Relaxed surfaces of Au2Cd3 (Cmcm)

Miller indices refer to the conventional cell with roughly a = 15.4 Å, b = 5.1 Å, c = 4.8 Å. A slab's termination, or an adsorbate's site, needn't be the most stable one. Unless it was free, the lattice is the bulk crystal's, which may come from another functional.

A (010) slab (16 Au and 24 Cd atoms), relaxed in r2SCAN with the first 20 atoms held:
40
Lattice="4.8784 0 0 0 15.0366 0 0 0 22.8832" pbc="T T F"
Au 1.22 1.522 9.81
Cd 1.22 4.556 9.797
Cd 1.22 7.518 9.85
Cd 1.22 10.481 9.797
Au 1.22 13.514 9.81
Cd 3.659 0 10.427
Cd 3.659 2.963 10.479
Au 3.659 5.996 10.466
Au 3.659 9.041 10.466
Cd 3.659 12.074 10.479
Cd 1.22 2.963 12.404
Au 1.22 5.996 12.417
Au 1.22 9.041 12.417
Cd 1.22 12.074 12.404
Cd 1.22 0 12.457
Cd 3.659 7.518 13.034
Au 3.659 1.522 13.073
Cd 3.659 4.556 13.086
Cd 3.659 10.481 13.086
Au 3.659 13.514 13.073
Cd 1.22 2.962 7.173
Cd 1.22 12.074 7.173
Cd 1.22 0 7.341
Cd 3.659 4.535 7.396
Au 1.22 6.007 7.355
Au 1.22 9.03 7.355
Cd 3.659 10.501 7.396
Cd 3.659 7.518 7.509
Au 3.659 1.564 7.784
Au 3.659 13.473 7.784
Au 1.22 1.564 15.099
Au 1.22 13.473 15.099
Cd 1.22 7.518 15.374
Cd 3.659 0 15.542
Cd 1.22 4.535 15.487
Au 3.659 6.007 15.528
Au 3.659 9.03 15.528
Cd 1.22 10.501 15.487
Cd 3.659 2.962 15.71
Cd 3.659 12.074 15.71

A (110) slab (12 Au and 18 Cd atoms), relaxed in r2SCAN:
30
Lattice="4.8784 0 0 0 7.9575 0 0 0 28.3124" pbc="T T F"
Au 1.22 7.659 7.428
Cd 3.659 1.103 7.459
Cd 3.659 6.193 7.483
Au 1.22 4.974 8.256
Cd 1.22 2.192 8.791
Cd 3.659 3.832 9.188
Cd 1.22 7.468 10.288
Au 3.659 1.105 10.381
Cd 1.22 4.601 11.087
Au 3.659 6.164 11.204
Au 1.22 1.822 12.068
Cd 3.659 3.36 12.251
Cd 3.659 0.51 13.226
Au 1.22 6.852 13.168
Cd 1.22 3.984 14.111
Cd 3.659 5.681 14.202
Cd 1.22 1.198 15.087
Au 3.659 2.813 15.145
Cd 1.22 6.306 16.062
Au 3.659 7.843 16.244
Au 1.22 3.501 17.109
Cd 3.659 5.064 17.226
Au 1.22 0.603 17.931
Cd 3.659 2.198 18.024
Cd 1.22 5.833 19.124
Cd 3.659 7.474 19.522
Au 3.659 4.691 20.056
Cd 1.22 3.473 20.829
Cd 1.22 0.605 20.854
Au 3.659 2.007 20.885

A (100) slab (8 Au and 12 Cd atoms), relaxed in r2SCAN:
20
Lattice="4.8784 0 0 0 5.214 0 0 0 27.8235" pbc="T T F"
Cd 3.659 1.742 7.179
Cd 1.22 3.472 7.179
Au 1.22 0.875 8.523
Au 3.659 4.339 8.523
Cd 3.659 1.619 10.141
Cd 1.22 3.595 10.141
Au 1.22 0.936 11.676
Au 3.659 4.278 11.676
Cd 3.659 1.666 13.105
Cd 1.22 3.548 13.105
Cd 1.22 0.941 14.719
Cd 3.659 4.273 14.719
Au 3.659 1.671 16.147
Au 1.22 3.543 16.147
Cd 1.22 0.988 17.682
Cd 3.659 4.226 17.682
Au 3.659 1.732 19.301
Au 1.22 3.482 19.301
Cd 1.22 0.865 20.644
Cd 3.659 4.349 20.644
